Relaxed structures: amorphous SiO2/HfO2 with an oxide layer of 75% B and 25% Ta

Each slab has the added oxide between SiO2 below and HfO2 above. Learned potentials melted, quenched and relaxed it. DFT then relaxed only its middle, for up to 12 steps.

A slab (B6Hf24O110Si24Ta2), relaxed in r2SCAN:
166
Lattice="10.5 0 0 0 10.5 0 0 0 29" pbc="T T F"
O 4.412 6.795 5.285
O 7.144 5.593 5.386
O 6.762 8.245 5.425
O 9.366 8.758 5.434
O 7.743 0.365 5.619
O 1.712 7.989 5.615
O 1.966 5.513 5.821
Si 6.051 6.814 5.8
O 9.973 4.476 5.868
Si 2.872 6.86 6.006
Si 7.913 9.271 6.014
O 7.751 3.126 6.164
Si 8.308 4.665 6.19
O 5.55 1.588 6.295
Si 0.274 8.526 6.253
Si 7.18 1.645 6.494
Si 0.908 4.649 6.727
O 0.64 10.018 6.744
O 3.124 0.401 6.846
O 1.903 3.441 7.25
Si 4.538 0.977 7.413
O 5.881 6.712 7.412
O 10.245 7.582 7.453
O 8.402 5.485 7.587
O 3.268 7.054 7.584
Si 1.796 0.036 7.716
O 7.734 9.245 7.663
O 4.245 4.676 7.788
O 7.498 1.3 8.072
O 0.429 5.288 8.16
Si 4.544 6.226 8.17
Si 9.655 6.299 8.238
Si 3.195 3.532 8.262
O 5.365 10.351 8.263
O 4.045 2.17 8.371
O 1.057 1.199 8.61
Si 6.973 10.341 8.621
O 2.264 9.379 8.761
O 2.667 3.859 9.778
O 4.822 6.294 9.763
O 9.3 6.521 9.795
O 10.399 9.633 9.789
Si 0.358 0.728 10.01
Si 1.495 9.257 10.159
O 7.133 10.396 10.231
O 6.72 7.959 10.481
O 9.808 1.785 10.59
O 1.642 0.229 10.935
Si 5.914 6.61 10.898
O 2.043 7.934 10.894
O 7.145 5.561 11.09
Si 8.761 5.786 11.142
Si 2.617 3.506 11.348
O 9.364 4.311 11.372
Si 7.16 9.241 11.357
O 3.617 2.269 11.672
Si 10.029 2.898 11.766
O 1.124 3.115 11.848
O 8.641 9.262 11.975
O 3.107 4.734 12.288
O 5.14 6.886 12.307
O 9.274 6.769 12.36
Si 2.01 8.138 12.516
B 4.429 2.202 12.743
O 0.569 8.847 12.672
O 6.223 9.209 12.702
Si 9.586 8.304 12.83
O 3.107 9.187 12.974
O 9.401 2.3 13.13
O 5.407 3.07 13.097
O 1.996 6.791 13.365
Si 5.834 7.778 13.496
O 4.287 1.203 13.731
Si 2.709 5.389 13.71
O 7.064 6.899 14.046
B 8.621 1.715 14.092
O 8.714 0.348 14.369
O 1.712 4.371 14.495
O 9.449 8.389 14.471
Hf 3.87 9.89 14.61
O 4.976 8.294 14.748
O 7.67 2.391 14.797
O 10.16 5.529 14.78
O 3.893 5.665 14.781
Hf 5.706 2.326 14.927
B 0.438 4.452 15.002
Hf 8.553 6.557 15.268
O 10.463 3.36 15.681
O 5.296 0.458 15.875
O 2.43 9.737 15.906
Ta 9.365 9.909 15.9
O 10.355 1.057 16.128
O 4.736 3.505 16.09
B 0.39 2.297 16.422
O 8.069 5.2 16.598
O 8.394 8.132 16.594
Ta 4.072 5.208 16.651
B 1.834 9.535 17.102
O 8.053 0.027 17.154
B 5.618 0.497 17.197
O 0.43 9.318 17.174
O 2.405 5.771 17.251
O 5.306 6.398 17.292
O 1.163 2.46 17.526
O 6.019 1.762 17.651
O 5.566 9.852 17.976
O 10.421 6.137 18.311
Hf 7.407 8.585 18.336
O 2.46 9.536 18.311
Hf 8.737 5.257 18.392
Hf 8.044 1.628 18.501
O 4.275 4.355 18.666
O 9.13 3.309 18.765
O 7.406 6.612 18.86
Hf 1.765 6.167 19.109
O 9.685 0.894 19.159
O 8.963 8.925 19.316
Hf 0.527 2.537 19.399
Hf 5.428 6.1 19.368
O 3.661 7.243 19.42
Hf 0.333 9.639 19.415
Hf 5.124 2.603 19.492
O 4.134 0.929 19.625
Hf 4.243 9.401 19.576
O 5.973 8.193 19.84
O 1.456 4.323 19.909
O 6.518 4.312 19.902
O 1.428 0.858 20.008
O 6.834 1.262 19.956
O 1.205 7.923 19.987
O 0.043 2.664 21.57
O 5.289 2.666 21.594
O 0.041 6.163 21.57
O 5.288 6.165 21.593
O 0.041 9.664 21.57
O 5.288 9.664 21.594
O 2.571 2.658 21.779
O 7.816 2.667 21.777
O 2.57 6.16 21.776
O 7.815 6.164 21.778
O 2.571 9.66 21.779
O 7.813 9.665 21.78
Hf 1.456 0.909 22.058
Hf 6.701 0.916 22.075
Hf 1.456 4.409 22.055
Hf 6.701 4.415 22.076
Hf 1.456 7.91 22.055
Hf 6.701 7.914 22.075
Hf 4.036 2.658 23.177
Hf 9.293 2.664 23.158
Hf 4.035 6.159 23.175
Hf 9.293 6.163 23.157
Hf 4.036 9.659 23.177
Hf 9.292 9.663 23.157
O 0.084 0.914 23.525
O 5.331 0.913 23.549
O 0.086 4.411 23.526
O 0.085 7.914 23.524
O 2.888 0.909 23.598
O 8.145 0.917 23.593
O 2.888 4.409 23.593
O 5.332 4.413 23.551
O 8.146 4.416 23.594
O 2.888 7.908 23.593
O 5.332 7.91 23.55
O 8.146 7.914 23.592

A slab (B6Hf24O110Si24Ta2), relaxed in r2SCAN:
166
Lattice="10.5 0 0 0 10.5 0 0 0 29" pbc="T T F"
O 4.008 6.889 5.323
O 1.86 5.415 5.449
O 0.987 2.714 5.461
O 1.375 8.033 5.507
O 0.278 0.039 5.653
O 5.607 4.732 5.693
O 6.736 7.254 5.707
Si 2.464 6.873 5.919
O 9.162 8.438 5.861
O 5.872 1.86 6.044
Si 5.41 6.345 6.017
Si 0.933 4.253 6.082
O 9.908 4.815 6.188
Si 0.179 8.973 6.16
Si 1.073 1.298 6.312
O 6.916 9.828 6.306
O 2.594 0.757 6.534
Si 6.163 3.413 6.51
O 7.766 3.491 6.529
Si 7.649 8.38 6.498
Si 6.219 0.589 7.041
Si 8.824 4.387 7.328
O 2.664 7.051 7.539
O 1.383 4.031 7.612
O 5.21 6.527 7.615
O 4.829 0.07 7.737
O 0.527 1.597 7.842
O 0.377 8.959 7.758
Si 3.307 0.58 7.988
O 5.564 3.476 8.011
O 8.032 5.595 8.008
O 7.77 8.082 8.109
O 7.292 1.156 8.153
Si 3.836 6.4 8.466
O 3.392 2.081 8.611
Si 0.557 3.048 8.591
O 9.531 3.603 8.569
O 3.46 4.846 8.589
Si 4.21 3.451 8.875
O 2.446 10.055 8.951
Si 7.91 6.8 9.075
Si 1.05 9.316 9.194
Si 7.142 0.881 9.757
O 9.282 6.812 9.911
O 4.102 7.119 9.887
O 1.144 7.915 9.969
O 1.066 2.916 10.109
O 6.692 6.7 10.142
O 7.422 9.843 10.239
O 5.668 1.29 10.292
O 0.622 10.372 10.406
O 4.368 3.427 10.487
O 8.236 1.77 10.556
Si 0.102 7.01 10.799
Si 5.353 7.173 10.936
O 3.278 0.936 11.063
O 0.852 5.611 11.082
Si 4.525 1.981 11.236
Si 1.812 0.366 11.433
O 5.519 8.683 11.54
Si 0.786 2.947 11.726
Si 6.913 9.514 11.772
B 1.811 5.295 12.01
O 9.735 3.11 12.063
O 5.083 6.194 12.213
O 10.214 7.622 12.229
O 1.18 1.503 12.355
Ta 8.266 1.911 12.447
O 1.818 3.995 12.421
O 2.735 6.196 12.44
O 2.142 9.516 12.354
O 6.91 0.478 12.49
O 7.88 8.6 12.649
O 4.763 2.337 12.775
O 7.268 3.492 13.025
B 3.98 5.904 12.985
O 8.146 6.081 13.035
Si 8.926 7.515 13.216
B 2.989 9.302 13.294
O 9.328 0.753 13.494
Si 8.038 4.721 13.873
O 4.118 5.335 14.215
O 3.779 9.093 14.218
Hf 5.345 3.324 14.393
O 9.398 4.227 14.446
O 9.408 7.759 14.711
O 6.902 4.765 15.078
Ta 10.035 0.54 15.273
O 6.221 1.916 15.332
O 0.986 5.605 15.316
O 0.198 2.184 15.454
O 0.921 9.746 15.527
O 3.759 3.273 15.635
O 2.981 1.028 15.918
Hf 2.868 5.402 16.015
O 2.322 7.569 16.089
Hf 10.282 4.217 16.232
Hf 0.271 7.592 16.198
O 8.464 0.472 16.263
B 3.727 2.049 16.338
Hf 3.071 9.533 16.332
B 7.113 4.545 16.535
O 5.101 9.76 16.845
Hf 6.576 0.784 17.015
O 8.349 4.283 16.997
O 1.726 3.985 17.155
O 5.978 4.592 17.195
O 4.572 1.936 17.445
O 10.16 6.033 17.423
O 9.822 8.794 17.482
O 3.804 5.969 17.6
O 10.446 2.702 17.863
B 1.29 2.984 18.004
O 3.005 9.405 18.242
O 7.291 1.981 18.415
O 7.01 9.687 18.545
Hf 5.321 5.701 18.816
O 7.244 6.323 18.777
O 2.077 2.34 18.868
Hf 4.87 9.302 18.917
Hf 8.889 9.274 19.135
Hf 9.055 5.878 19.151
Hf 8.987 2.29 19.276
Hf 3.955 2.291 19.356
O 9.761 0.506 19.672
O 4.978 7.516 19.717
O 4.847 0.588 19.808
O 4.869 3.989 19.764
O 9.684 4.094 19.818
O 9.785 7.582 19.815
O 3.487 2.287 21.44
O 8.738 2.29 21.428
O 3.487 5.786 21.44
O 8.741 5.792 21.425
O 3.483 9.294 21.44
O 8.737 9.301 21.426
O 0.769 2.291 21.631
O 6.015 2.288 21.634
O 0.769 5.789 21.628
O 6.015 5.792 21.626
O 0.766 9.293 21.633
O 6.013 9.291 21.627
Hf 4.899 0.54 21.923
Hf 10.153 0.543 21.913
Hf 4.902 4.039 21.92
Hf 10.155 4.039 21.911
Hf 4.901 7.54 21.921
Hf 10.156 7.54 21.909
Hf 2.239 2.288 23.026
Hf 7.493 2.289 23.016
Hf 2.238 5.786 23.024
Hf 7.491 5.792 23.01
Hf 2.237 9.29 23.026
Hf 7.49 9.292 23.012
O 1.091 0.541 23.447
O 3.535 0.539 23.401
O 6.345 0.538 23.445
O 8.786 0.543 23.389
O 1.091 4.04 23.447
O 3.535 4.036 23.396
O 6.346 4.044 23.442
O 8.786 4.042 23.382
O 1.093 7.538 23.442
O 3.536 7.539 23.396
O 6.347 7.542 23.44
O 8.788 7.543 23.379

A slab (B6Hf24O110Si24Ta2), relaxed in r2SCAN:
166
Lattice="10.5 0 0 0 10.5 0 0 0 29" pbc="T T F"
O 7.545 0.778 5.255
O 10.329 0.141 5.371
O 1.851 8.677 5.483
O 4.796 1.503 5.599
O 2.276 0.732 5.749
O 2.401 5.958 5.701
O 6.737 3.185 5.767
Si 8.825 0.057 5.983
Si 6.364 1.635 6.012
O 4.416 7.71 5.984
O 8.548 8.969 5.978
Si 2.773 7.508 6.136
Si 1.202 10.078 6.076
O 6.147 5.694 6.179
O 2.776 3.269 6.259
Si 3.366 1.736 6.366
O 0.393 4.509 6.715
Si 2.027 4.667 6.669
Si 6.69 4.343 6.879
O 9.346 6.672 6.92
Si 5.548 6.995 6.94
Si 8.456 7.984 7.244
O 8.212 4.478 7.422
O 8.913 0.657 7.516
Si 9.656 5.201 7.53
O 6.854 7.806 7.452
O 6.475 1.238 7.594
O 2.497 7.604 7.736
O 0.888 9.844 7.667
O 3.584 1.217 7.881
O 5.593 3.934 8.022
O 2.55 5.073 8.157
O 4.798 6.534 8.301
O 9.142 8.653 8.549
Si 7.773 1.135 8.578
Si 3.217 6.475 8.647
Si 0.05 9.358 8.969
O 10.115 5.268 9.078
O 8.384 2.448 9.288
Si 3.807 1.104 9.485
O 0.723 7.989 9.504
Si 5.434 3.709 9.624
O 7.532 0.075 9.763
O 4.309 10.093 9.784
O 4.955 2.183 9.855
O 2.857 6.904 10.209
O 10.484 10.323 10.257
O 4.485 4.768 10.404
O 2.541 1.466 10.466
O 0.6 3.206 10.477
O 6.763 3.95 10.469
Si 10.444 4.702 10.537
O 6.051 8.622 10.524
Si 8.125 3.179 10.726
Si 1.366 7.302 10.788
B 4.847 9.302 10.77
Si 7.387 9.423 10.885
O 8.765 8.621 11.217
O 9.054 4.381 11.268
O 0.712 5.903 11.291
Si 1.764 2.556 11.397
Si 10.156 9.428 11.616
O 8.174 2.044 11.844
O 2.593 3.872 11.751
Si 4.06 4.443 11.948
O 0.908 8.422 11.948
O 4.348 9.215 12.016
O 7.117 10.206 12.356
O 4.985 3.223 12.555
O 9.713 0.01 12.733
Si 8.293 0.805 12.831
O 1.343 2.083 12.922
O 3.951 5.698 12.943
O 4.789 0.945 13.319
B 4.398 2.219 13.313
O 6.017 7.711 13.72
Ta 5.223 9.554 13.737
B 1.991 2.545 14.079
O 3.35 2.626 14.116
B 3.446 5.854 14.241
O 8.004 1.409 14.292
O 2.139 5.699 14.561
O 6.708 4.994 14.682
Si 5.97 6.459 14.767
O 9.49 4.162 14.983
O 3.85 9.134 14.974
O 6.352 10.267 15.043
O 1.368 2.977 15.232
O 4.395 6.205 15.17
B 7.632 0.388 15.373
Hf 7.802 3.498 15.525
O 8.559 9.8 15.482
Hf 0.543 5.2 15.633
O 10.057 6.886 16.008
O 6.684 7.155 16.102
O 2.965 0.932 16.342
O 7.455 1.398 16.459
Hf 8.528 8.079 16.468
Ta 3.587 9.743 16.764
Hf 1.93 2.415 17.2
O 7.96 4.054 17.379
O 1.2 4.548 17.461
O 1.963 9.264 17.487
O 4.54 8.08 17.8
O 5.047 0.031 17.917
O 4.931 4.943 17.857
Hf 5.975 6.555 18.044
O 8.141 9.508 18.009
O 0.513 1.534 18.222
O 8.025 6.909 18.154
Hf 6.97 0.831 18.325
O 3.361 2.639 18.454
B 10.023 1.099 19.054
O 8.806 1.773 19.085
O 6.342 2.498 19.188
O 2.094 7.172 19.152
Hf 1.27 5.454 19.314
Hf 4.681 3.754 19.387
Hf 8.141 3.818 19.369
Hf 1.26 8.92 19.408
Hf 4.849 9.145 19.533
O 10.085 7.803 19.596
Hf 8.191 8.322 19.617
O 6.186 7.613 19.759
O 10.187 10.471 19.839
O 9.881 4.828 19.893
O 6.564 4.97 19.91
O 2.999 4.838 20.027
O 3.014 9.908 19.984
O 6.584 10.152 20.005
O 1.244 3.686 21.63
O 4.745 3.686 21.628
O 8.248 3.688 21.626
O 1.237 8.938 21.623
O 4.746 8.936 21.623
O 8.256 8.938 21.623
O 1.244 0.965 21.817
O 4.746 0.961 21.819
O 8.247 0.964 21.814
O 1.243 6.212 21.819
O 4.744 6.211 21.82
O 8.245 6.214 21.815
Hf 2.992 5.097 22.113
Hf 6.495 5.098 22.11
Hf 9.993 5.095 22.11
Hf 6.498 10.349 22.105
Hf 9.996 10.345 22.108
Hf 2.993 10.35 22.106
Hf 1.244 2.431 23.212
Hf 4.746 2.433 23.209
Hf 8.247 2.431 23.208
Hf 1.242 7.684 23.207
Hf 4.745 7.683 23.206
Hf 8.247 7.683 23.206
O 2.995 1.285 23.634
O 6.496 1.284 23.633
O 9.995 1.28 23.635
O 2.995 3.726 23.585
O 6.497 3.725 23.581
O 9.991 3.723 23.584
O 2.993 6.537 23.635
O 6.495 6.536 23.633
O 9.992 6.532 23.635
O 2.991 8.977 23.574
O 6.498 8.976 23.575
O 9.996 8.975 23.586

A slab (B6Hf24O110Si24Ta2), relaxed in r2SCAN:
166
Lattice="10.5 0 0 0 10.5 0 0 0 29" pbc="T T F"
O 3.939 5.173 5.303
O 6.318 6.711 5.28
O 1.421 1.264 5.534
O 8.316 8.392 5.458
O 9.181 1.003 5.6
O 1.202 4.577 5.598
O 3.978 0.631 5.735
O 0.269 9.429 5.734
O 8.992 4.563 5.796
O 10.44 6.802 5.806
O 5.67 9.144 5.766
O 6.534 1.057 5.959
Si 5.37 5.598 5.971
Si 6.825 8.054 6.041
Si 0.126 0.5 6.117
O 6.305 4.277 6.128
Si 2.709 4.539 6.191
Si 9.786 8.22 6.165
Si 10.389 5.257 6.279
Si 5.329 0.082 6.409
Si 2.78 1.459 6.403
O 3.137 3.019 6.488
Si 7.97 1.132 6.681
Si 7.769 4.099 6.786
O 8.038 2.604 7.316
O 4.993 6.322 7.372
O 2.613 5.385 7.575
O 0.086 0.824 7.73
O 7.034 8.044 7.67
O 9.595 8.329 7.78
O 8.042 10.459 7.793
O 2.591 0.856 7.904
O 10.423 5.112 7.913
O 5.168 0.045 8.032
O 7.86 4.992 8.136
Si 3.793 6.082 8.415
Si 8.206 8.943 8.359
Si 1.27 0.757 8.831
Si 9.235 4.966 9.005
O 3.302 7.459 9.12
O 4.419 5.13 9.545
Si 5.135 0.294 9.621
O 1.012 9.933 9.726
O 1.466 1.974 9.883
O 9.494 3.685 9.949
O 8.05 8.558 9.918
O 9.215 6.231 10.024
O 6.663 0.389 10.146
O 4.538 1.767 10.057
O 4.378 9.53 10.351
O 6.708 6.194 10.643
Si 3.605 8.101 10.592
Si 8.046 7.113 10.707
Si 5.218 5.603 10.877
Si 1.158 9.617 11.326
O 8.514 1.819 11.402
O 4.401 6.929 11.428
O 2.237 8.413 11.42
Si 1.754 1.986 11.489
Si 4.717 2.598 11.484
Si 9.472 3.115 11.456
Si 7.191 0.913 11.586
O 5.247 4.152 11.629
O 1.753 0.456 12.028
O 3.156 2.64 11.988
O 0.451 2.776 12.049
O 10.245 9.303 12.035
O 5.914 1.733 12.236
O 8.336 7.552 12.241
O 7.646 10.106 12.396
O 8.851 4.179 12.511
Si 8.802 9.033 12.741
B 8.627 4.116 13.848
O 7.528 4.723 14.322
O 8.081 1.619 14.408
O 8.889 9.096 14.352
B 9.315 2.01 14.717
O 9.572 3.414 14.681
O 10.363 1.155 15.032
O 4.71 2.114 14.974
O 3.574 8.053 15.212
O 5.656 9.954 15.242
B 6.727 4.471 15.414
B 1.142 1.333 15.505
O 5.651 5.337 15.516
Hf 6.442 1.373 15.621
O 0.638 7.97 15.599
O 2.021 0.306 15.703
B 0.052 6.707 15.702
O 1.623 2.586 15.84
O 0.751 5.565 15.783
O 9.185 6.778 15.798
Ta 5.138 8.465 16.162
Ta 8.612 8.597 16.157
O 6.953 3.462 16.284
Hf 2.159 8.918 16.31
O 6.945 7.86 16.51
Hf 3.645 2.402 16.565
B 4.788 5.379 16.57
O 7.812 0.021 16.651
Hf 0.132 3.876 16.698
O 4.052 4.304 17.059
O 9.165 2.559 17.274
O 4.611 6.538 17.269
O 5.373 1.558 17.378
O 4.154 9.293 17.509
O 9.537 9.055 17.745
O 9.535 5.128 17.87
O 0.421 0.777 18.143
Hf 8.864 0.776 18.19
O 1.83 8.491 18.248
O 3.174 1.731 18.475
O 1.043 3.474 18.457
Hf 7.976 3.87 18.509
O 6.264 4.73 18.784
O 7.339 1.944 19.066
O 2.258 5.631 19.143
Hf 4.269 5.429 19.157
Hf 5.27 1.9 19.406
Hf 1.473 1.712 19.476
Hf 0.359 5.31 19.514
Hf 0.227 9.044 19.487
Hf 3.467 9.071 19.461
O 10.085 7.173 19.909
O 4.63 0.106 19.985
O 4.244 3.551 20.013
O 9.396 3.809 20.032
O 4.237 7.294 19.968
O 9.404 10.493 20.012
O 1.901 10.262 20.051
O 0.432 1.877 21.641
O 5.683 1.878 21.643
O 0.433 5.387 21.639
O 5.683 5.383 21.642
O 0.434 8.884 21.64
O 5.683 8.884 21.642
O 3.155 1.887 21.836
O 8.405 1.888 21.836
O 3.156 5.387 21.837
O 8.404 5.387 21.835
O 3.155 8.886 21.835
O 8.407 8.885 21.836
Hf 4.271 0.137 22.125
Hf 9.521 0.137 22.124
Hf 4.27 3.637 22.129
Hf 9.519 3.638 22.125
Hf 4.271 7.138 22.126
Hf 9.521 7.137 22.123
Hf 1.685 1.884 23.225
Hf 6.935 1.884 23.227
Hf 1.684 5.386 23.225
Hf 6.936 5.386 23.227
Hf 1.685 8.885 23.225
Hf 6.937 8.885 23.226
O 0.392 0.136 23.597
O 2.832 0.136 23.649
O 5.643 0.137 23.598
O 8.084 0.136 23.649
O 0.392 3.638 23.595
O 5.642 3.636 23.6
O 0.391 7.138 23.597
O 5.642 7.14 23.599
O 2.833 3.636 23.653
O 8.083 3.638 23.652
O 2.833 7.136 23.65
O 8.084 7.134 23.651

A slab (B6Hf24O110Si24Ta2), relaxed in r2SCAN:
166
Lattice="10.5 0 0 0 10.5 0 0 0 29" pbc="T T F"
O 1.486 5.811 5.167
O 2.027 2.975 5.423
O 1.448 0.438 5.461
O 0.643 8.482 5.523
O 9.312 0.175 5.841
O 3.98 1.221 5.838
O 10.128 4.132 5.92
Si 1.259 4.335 5.88
O 6.756 0.891 6.004
Si 1.515 7.2 6.076
O 5.111 9.277 6.084
Si 0.287 9.986 6.083
Si 2.407 1.551 6.157
O 3.102 7.544 6.29
Si 5.26 0.381 6.409
Si 8.188 0.898 6.816
Si 4.492 8.036 6.968
O 8.543 2.497 7.142
O 7.865 5.227 7.096
Si 9.067 4.085 7.175
O 5.612 6.841 7.163
O 1.867 4.511 7.383
O 0.76 6.857 7.482
O 0.387 9.993 7.706
O 2.063 1.444 7.787
O 5.217 0.581 8.009
Si 6.961 6.324 7.962
O 8.077 10.421 8.161
Si 0.943 5.465 8.303
O 10.018 4.666 8.426
O 7.754 7.709 8.395
O 4.125 8.691 8.425
Si 0.948 0.635 8.707
Si 7.726 9.165 9.128
Si 4.861 9.972 9.118
O 6.566 5.388 9.246
O 10.436 1.768 9.32
O 1.553 5.777 9.733
O 8.127 3.126 9.77
O 6.247 9.413 9.756
O 1.476 10.226 9.957
O 4.015 0.315 10.173
Si 7.142 4.322 10.328
O 8.818 9.163 10.312
Si 9.415 2.373 10.451
O 5.908 3.554 11.034
O 8.942 1.11 11.349
Si 1.441 6.253 11.272
O 1.89 7.832 11.312
O 8.006 5.179 11.391
Si 1.557 9.435 11.389
O 2.71 2.386 11.521
O 10.044 3.488 11.48
Si 3.572 0.974 11.569
Si 9.136 10.021 11.65
O 10.432 6.099 11.832
O 2.345 5.14 12.05
Si 9.412 4.874 12.129
O 0.142 9.669 12.114
O 4.939 1.389 12.333
O 2.716 10.245 12.252
Si 5.51 2.911 12.466
Si 2.772 3.671 12.58
O 8.165 9.604 12.828
O 4.309 3.81 13.06
O 6.782 2.922 13.438
O 5.681 9.271 13.518
O 9.115 4.766 13.7
O 1.933 3.243 13.889
Si 7.141 9.751 14.051
B 7.385 2.077 14.339
O 2.263 8.031 14.258
O 6.991 0.795 14.5
Hf 4.287 8.43 14.559
B 0.976 2.764 14.726
O 4.983 6.656 14.7
O 0.884 1.43 15.017
O 8.39 2.577 15.084
Si 9.118 4.031 15.151
B 1.81 8.822 15.215
O 7.711 8.887 15.306
O 0.185 3.65 15.381
O 0.62 9.244 15.705
B 5.272 5.877 15.789
O 2.878 9.588 15.908
O 4.556 4.757 16.001
O 8.51 4.903 16.334
O 5.214 8.9 16.268
Ta 1.257 0.383 16.566
O 6.24 6.308 16.688
O 2.541 2.06 16.912
Hf 7.021 8.083 16.95
O 1.641 5.341 17.023
Hf 3.114 4.004 17.062
B 0.45 5.325 17.626
O 10.346 0.507 17.736
O 10.18 6.43 17.901
Hf 4.013 9.24 17.885
O 3.675 7.294 18.098
O 10.315 4.164 18.166
O 2.353 10.492 18.228
O 4.57 3.191 18.288
Hf 8.319 5.172 18.347
O 7.991 7.302 18.633
O 6.002 8.902 18.56
O 4.686 0.515 18.775
O 7.602 3.274 18.806
Ta 3.051 1.761 18.976
O 2.331 3.661 18.972
O 8.015 0.725 19.159
O 1.321 8.285 19.485
B 7.904 2.151 19.639
O 6.608 5.467 19.606
Hf 10.074 0.396 19.733
Hf 2.809 7.024 19.843
Hf 10.176 7.265 19.809
O 1.276 1.689 19.907
Hf 5.606 3.745 19.92
Hf 0.574 3.817 20.009
Hf 6.239 0.088 20.084
O 1.276 5.726 20.142
Hf 6.026 7.41 20.058
O 9.273 2.26 20.334
O 9.293 5.373 20.315
O 4.13 8.627 20.321
O 4.21 5.576 20.43
O 9.477 9.103 20.382
O 6.746 2.075 20.546
O 4.043 2.196 20.526
O 6.895 8.934 20.893
O 0.071 0.265 22.048
O 5.324 0.255 22.06
O 0.072 3.762 22.052
O 5.328 3.757 22.058
O 5.328 7.25 22.063
O 0.075 7.259 22.052
O 2.797 0.25 22.244
O 2.797 3.75 22.246
O 8.043 0.265 22.252
O 8.045 3.767 22.257
O 2.801 7.249 22.251
O 8.046 7.262 22.255
Hf 3.913 2.002 22.537
Hf 9.159 2.014 22.537
Hf 3.915 5.498 22.541
Hf 9.161 5.513 22.541
Hf 3.914 9.001 22.542
Hf 9.158 9.014 22.535
Hf 1.324 0.253 23.632
Hf 6.575 0.26 23.645
Hf 1.325 3.75 23.635
Hf 6.574 3.76 23.648
Hf 1.326 7.251 23.636
Hf 6.576 7.257 23.65
O 0.031 2.01 24.008
O 5.281 2.01 24.015
O 0.029 5.508 24.014
O 5.278 5.502 24.023
O 0.028 9.014 24.006
O 5.277 9.007 24.021
O 2.473 1.999 24.059
O 7.724 2.011 24.067
O 2.47 5.497 24.06
O 7.723 5.514 24.073
O 2.469 9 24.059
O 7.72 9.011 24.065
